Relaxed structures from a DFT study of As substituting for Si at the Σ5 (210)[001] symmetric tilt grain boundary in fluorite NiSi2

They can include metastable forms and reference structures, such as a clean host or a free molecule. Learned potentials proposed many of the starting structures, and made any amorphous part.

A slab (84 Ni and 168 Si atoms), relaxed in r2SCAN with the first 42 atoms held:
252
Lattice="10.7722 0 0 5.3861 12.0437 0 0 0 38.74" pbc="T T F"
Si 4.012 5.509 17.195
Si 6.872 5.541 17.186
Si 9.374 5.605 17.165
Si 12.158 5.59 17.237
Si 12.091 11.531 17.195
Si 6.681 11.626 17.165
Si 9.465 11.612 17.237
Si 14.951 11.562 17.186
Ni 5.518 3.776 17.561
Ni 10.69 3.77 17.592
Ni 7.997 9.792 17.592
Ni 13.597 9.798 17.561
Si 9.658 1.778 18.172
Si 6.965 7.8 18.172
Si 6.601 1.78 18.279
Si 3.908 7.803 18.279
Si 2.777 2.06 18.673
Si 10.856 8.082 18.673
Si 12.164 4.05 19.293
Si 4.039 4.059 19.288
Ni 2.717 5.968 19.281
Si 9.471 10.072 19.293
Si 12.118 10.081 19.288
Ni 10.796 11.989 19.281
Si 9.286 4.133 19.361
Si 6.593 10.155 19.361
Si 6.804 3.947 19.474
Si 14.883 9.969 19.474
Ni 10.624 0.05 19.753
Ni 7.931 6.073 19.753
Si 1.223 1.742 20.458
Si 4.324 1.721 20.476
Ni 6.716 1.801 20.549
Si 9.167 1.834 20.487
Si 12.403 7.743 20.476
Ni 4.023 7.823 20.549
Si 9.302 7.764 20.458
Si 6.474 7.856 20.487
Ni 10.736 3.636 21.116
Ni 8.043 9.658 21.116
Ni 5.267 3.76 21.173
Ni 13.346 9.782 21.173
Si 9.516 1.739 6.507
Si 6.82 7.76 6.506
Si 1.119 2.019 6.763
Si 9.195 8.044 6.765
Ni 8.136 5.955 7.136
Ni 5.444 11.976 7.136
Si 9.698 4.138 7.478
Si 6.622 4.198 7.548
Si 7.006 10.159 7.477
Si 14.7 10.219 7.547
Si 4.098 4.179 7.63
Si 12.176 10.201 7.631
Ni 12.172 4.112 7.696
Ni 9.483 10.137 7.698
Ni 8.036 2.373 8.142
Ni 5.341 8.395 8.142
Ni 2.885 2.255 8.203
Ni 10.964 8.276 8.203
Si 4.14 0.372 8.549
Si 12.218 6.393 8.549
Si 6.696 0.514 8.59
Si 4.003 6.535 8.589
Si 1.441 0.542 8.798
Si 9.407 0.559 8.764
Si 6.714 6.582 8.764
Si 9.519 6.564 8.798
Ni 5.392 4.841 9.512
Ni 10.762 4.783 9.516
Ni 8.069 10.805 9.515
Ni 13.471 10.863 9.512
Si 1.408 3.008 9.841
Si 9.488 9.03 9.842
Si 6.736 3.009 9.899
Si 9.411 2.986 9.894
Si 4.043 9.031 9.899
Si 6.718 9.007 9.893
Si 4.092 2.993 9.952
Si 12.171 9.015 9.952
Ni 5.422 1.171 10.507
Ni 13.501 7.192 10.506
Ni 10.791 1.211 10.558
Ni 8.098 7.233 10.558
Si 4.043 5.436 11.184
Si 6.76 5.444 11.184
Si 9.427 5.428 11.175
Si 12.16 5.431 11.154
Si 6.734 11.45 11.174
Si 9.467 11.453 11.154
Si 12.122 11.457 11.184
Si 14.839 11.465 11.184
Ni 8.084 3.614 11.747
Ni 5.391 9.636 11.747
Ni 2.722 3.623 11.784
Ni 10.802 9.645 11.785
Si 1.361 1.841 12.321
Si 4.071 1.804 12.291
Si 6.747 1.802 12.296
Si 9.442 1.828 12.322
Si 4.054 7.824 12.295
Si 6.749 7.85 12.322
Si 12.15 7.826 12.291
Si 9.441 7.863 12.321
Ni 2.719 0.044 12.957
Ni 8.092 0.037 12.977
Ni 5.399 6.059 12.977
Ni 10.798 6.066 12.957
Si 6.736 4.25 13.523
Si 9.454 4.262 13.517
Si 6.761 10.284 13.517
Si 14.816 10.272 13.523
Si 4.057 4.248 13.581
Si 12.136 4.257 13.565
Si 9.443 10.279 13.565
Si 12.136 10.27 13.581
Ni 5.41 2.42 14.076
Ni 10.776 2.453 14.102
Ni 13.489 8.441 14.076
Ni 8.084 8.475 14.102
Si 1.378 0.692 14.747
Si 9.429 0.667 14.745
Si 6.736 6.688 14.745
Si 9.457 6.714 14.747
Si 6.756 0.647 14.755
Si 4.039 0.673 14.777
Si 4.063 6.669 14.755
Si 12.118 6.695 14.777
Ni 8.097 4.905 15.271
Ni 5.404 10.927 15.271
Ni 2.702 4.898 15.369
Ni 10.781 10.92 15.369
Si 4.079 3.054 15.94
Si 6.773 3.056 15.856
Si 9.421 3.099 15.859
Si 4.08 9.078 15.856
Si 6.728 9.121 15.859
Si 12.159 9.076 15.94
Si 12.105 3.088 15.955
Si 9.412 9.11 15.955
Ni 2.688 1.305 16.555
Ni 8.096 1.273 16.565
Ni 5.403 7.295 16.565
Ni 10.767 7.327 16.555
Si 12.157 5.449 21.507
Si 4.002 5.648 21.487
Si 9.464 11.47 21.507
Si 12.082 11.669 21.487
Si 9.384 5.471 21.585
Si 6.691 11.493 21.585
Si 6.712 5.464 21.666
Si 14.791 11.485 21.666
Ni 2.716 1.215 22.196
Ni 10.795 7.237 22.196
Ni 8.158 1.229 22.425
Ni 5.465 7.251 22.425
Si 1.356 3.011 22.842
Si 6.722 3.005 22.783
Si 9.435 9.033 22.842
Si 14.801 9.027 22.783
Si 4.016 3.033 22.877
Si 9.464 3.027 22.934
Si 6.771 9.049 22.934
Si 12.095 9.054 22.877
Ni 8.105 4.832 23.442
Ni 2.673 4.867 23.364
Ni 5.412 10.854 23.442
Ni 10.752 10.889 23.364
Si 1.389 0.596 24.017
Si 4.038 0.62 24.006
Si 9.468 6.618 24.016
Si 12.117 6.642 24.006
Si 6.737 0.591 24.078
Si 9.474 0.592 24.109
Si 4.044 6.613 24.078
Si 6.781 6.614 24.109
Ni 5.388 2.395 24.643
Ni 13.466 8.416 24.643
Ni 10.851 2.389 24.691
Ni 8.158 8.411 24.691
Si 4.049 4.213 25.195
Si 6.74 4.181 25.232
Si 9.461 4.192 25.241
Si 12.161 4.219 25.221
Si 6.768 10.214 25.241
Si 9.468 10.241 25.221
Si 12.128 10.235 25.195
Si 14.819 10.203 25.232
Ni 10.804 6.005 25.79
Ni 8.111 12.026 25.79
Ni 5.393 5.979 25.869
Ni 13.473 12.001 25.869
Si 4.073 1.769 26.445
Si 12.152 7.791 26.446
Si 1.396 1.757 26.468
Si 6.738 1.777 26.458
Si 9.445 1.756 26.452
Si 4.045 7.799 26.458
Si 6.751 7.778 26.452
Si 9.475 7.779 26.468
Ni 2.747 3.577 27.003
Ni 8.097 3.551 27.009
Ni 5.404 9.573 27.009
Ni 10.827 9.599 27.003
Si 9.425 5.381 27.587
Si 12.163 5.386 27.581
Si 6.732 11.403 27.587
Si 9.471 11.408 27.581
Si 6.75 5.34 27.677
Si 4.07 5.363 27.678
Si 12.149 11.385 27.678
Si 14.829 11.362 27.677
Ni 10.786 1.121 28.191
Ni 5.41 1.159 28.22
Ni 8.093 7.143 28.191
Ni 13.489 7.181 28.22
Si 1.338 2.936 28.802
Si 9.417 8.959 28.802
Si 4.052 2.944 28.889
Si 9.452 2.913 28.852
Si 6.759 8.935 28.852
Si 12.131 8.966 28.889
Si 6.772 2.967 28.96
Si 4.079 8.989 28.96
Ni 10.789 4.752 29.221
Ni 8.096 10.774 29.221
Ni 5.403 4.743 29.411
Ni 13.483 10.764 29.411
Si 3.986 0.49 29.995
Si 6.827 0.53 30.021
Si 12.065 6.513 29.995
Si 4.133 6.551 30.021
Si 9.499 0.491 30.105
Si 6.807 6.512 30.105
Si 1.24 0.382 30.211
Si 9.319 6.405 30.212
Ni 2.583 2.253 30.549
Ni 10.662 8.276 30.549
Ni 8.194 2.324 30.626
Ni 5.501 8.345 30.626
Si 9.597 4.101 31.179
Si 12.044 4.115 31.161
Si 6.905 10.121 31.179
Si 9.351 10.137 31.161
Si 4.048 4.04 31.254
Si 12.129 10.062 31.253
Ni 2.701 5.904 31.626
Ni 10.781 11.925 31.626
Si 6.529 1.872 32.074
Si 3.836 7.895 32.074
Si 4.157 1.774 32.236
Si 12.236 7.797 32.236
